Relaxed structures: Fm-3m MgS(100) on F-43m CuCl(110)

3 cells of MgS(100) on 2 of CuCl(110), with [011] along [1-10]; the film is strained by +2.9% and −3.0% in the plane and +0.2% along its normal. The learned potential PET-MAD placed the film on the substrate, for up to three pairs of terminations. DFT then relaxed up to 6 Å on each side of the interface, with the rest of the substrate held and the rest of the film rigid, and the same atoms of each slab alone.

The interface (24 Cl, 24 Cu, 21 Mg and 21 S atoms), relaxed in r2SCAN+rVV10:
90
Lattice="3.7683 0 0 0 10.6583 0 0 0 53.76" pbc="T T F"
Cl 0.012 3.621 7.443
Cl 0.012 8.95 7.443
Cu 1.899 2.866 8.509
Cu 1.899 8.195 8.509
Cu 0.015 4.483 9.48
Cu 0.015 9.812 9.48
Cl 1.891 0.84 9.583
Cl 1.891 6.169 9.583
Cu 1.88 2.542 11.05
Cu 1.88 7.871 11.05
Cl 3.767 3.783 11.616
Cl 3.767 9.112 11.616
Cu 0 0 13.304
Cl 1.884 1.332 13.304
Cu 0 5.329 13.304
Cl 1.884 6.661 13.304
Cu 1.884 2.665 15.188
Cl 0 3.997 15.188
Cu 1.884 7.994 15.188
Cl 0 9.326 15.188
Cu 0 0 17.072
Cl 1.884 1.332 17.072
Cu 0 5.329 17.072
Cl 1.884 6.661 17.072
Cu 1.884 2.665 18.956
Cl 0 3.997 18.956
Cu 1.884 7.994 18.956
Cl 0 9.326 18.956
Cu 0 0 20.841
Cl 1.884 1.332 20.841
Cu 0 5.329 20.841
Cl 1.884 6.661 20.841
Cu 1.884 2.665 22.725
Cl 0 3.997 22.725
Cu 1.884 7.994 22.725
Cl 0 9.326 22.725
Cu 0.001 0.18 24.473
Cl 1.886 6.449 24.468
Cl 1.882 1.463 24.672
Cu 0.008 5.114 24.77
Cu 1.863 8.059 26.037
Cl 3.75 9.3 26.241
Cl 3.739 3.971 26.749
Cu 1.845 2.617 26.753
Cl 1.873 0.832 28.149
Cl 1.865 6.885 28.083
Cu 3.765 10.003 28.441
Cu 3.751 5.405 28.506
S 3.75 9.259 30.529
Mg 1.866 7.489 30.57
Mg 1.868 0.487 30.671
S 3.751 5.655 30.717
S 3.753 2.216 30.773
Mg 1.868 3.894 30.87
S 1.868 7.506 33.234
S 1.869 0.367 33.282
Mg 3.753 2.161 33.289
Mg 3.752 5.724 33.317
Mg 3.753 9.279 33.25
S 1.868 3.959 33.376
Mg 1.869 0.393 35.895
S 3.753 2.17 35.895
Mg 1.869 3.946 35.895
S 3.753 5.722 35.895
Mg 1.869 7.499 35.895
S 3.753 9.275 35.895
S 1.869 0.393 38.49
Mg 3.753 2.17 38.49
S 1.869 3.946 38.49
Mg 3.753 5.722 38.49
S 1.869 7.499 38.49
Mg 3.753 9.275 38.49
Mg 1.869 0.393 41.085
S 3.753 2.17 41.085
Mg 1.869 3.946 41.085
S 3.753 5.722 41.085
Mg 1.869 7.499 41.085
S 3.753 9.275 41.085
S 1.869 0.39 43.648
S 1.869 3.943 43.648
S 1.869 7.496 43.648
Mg 3.753 2.168 43.728
Mg 3.753 5.721 43.728
Mg 3.753 9.274 43.728
Mg 1.867 0.392 46.154
Mg 1.867 3.945 46.154
Mg 1.867 7.497 46.154
S 3.752 2.166 46.338
S 3.752 5.719 46.338
S 3.752 9.272 46.338

The strained slab of Fm-3m MgS(100) alone (21 Mg and 21 S atoms), relaxed in r2SCAN+rVV10:
42
Lattice="3.7683 0 0 0 10.6583 0 0 0 28.8" pbc="T T F"
S 3.753 2.165 6.536
S 3.753 5.718 6.536
S 3.753 9.27 6.536
Mg 1.868 0.389 6.725
Mg 1.868 3.942 6.725
Mg 1.868 7.495 6.725
S 1.87 0.391 9.228
Mg 3.754 2.167 9.163
S 1.87 3.943 9.228
Mg 3.754 5.72 9.163
S 1.87 7.496 9.228
Mg 3.754 9.273 9.163
Mg 1.871 0.394 11.805
S 3.755 2.17 11.805
Mg 1.871 3.947 11.805
S 3.755 5.723 11.805
Mg 1.871 7.5 11.805
S 3.755 9.276 11.805
S 1.871 0.394 14.4
Mg 3.755 2.17 14.4
S 1.871 3.947 14.4
Mg 3.755 5.723 14.4
S 1.871 7.5 14.4
Mg 3.755 9.276 14.4
Mg 1.871 0.394 16.995
S 3.755 2.17 16.995
Mg 1.871 3.947 16.995
S 3.755 5.723 16.995
Mg 1.871 7.5 16.995
S 3.755 9.276 16.995
S 1.871 0.391 19.557
Mg 3.755 2.169 19.638
S 1.871 3.944 19.557
Mg 3.755 5.722 19.638
S 1.871 7.497 19.557
Mg 3.755 9.275 19.638
Mg 1.869 0.393 22.064
Mg 1.869 3.945 22.064
Mg 1.869 7.498 22.064
S 3.754 2.167 22.248
S 3.754 5.72 22.248
S 3.754 9.273 22.248
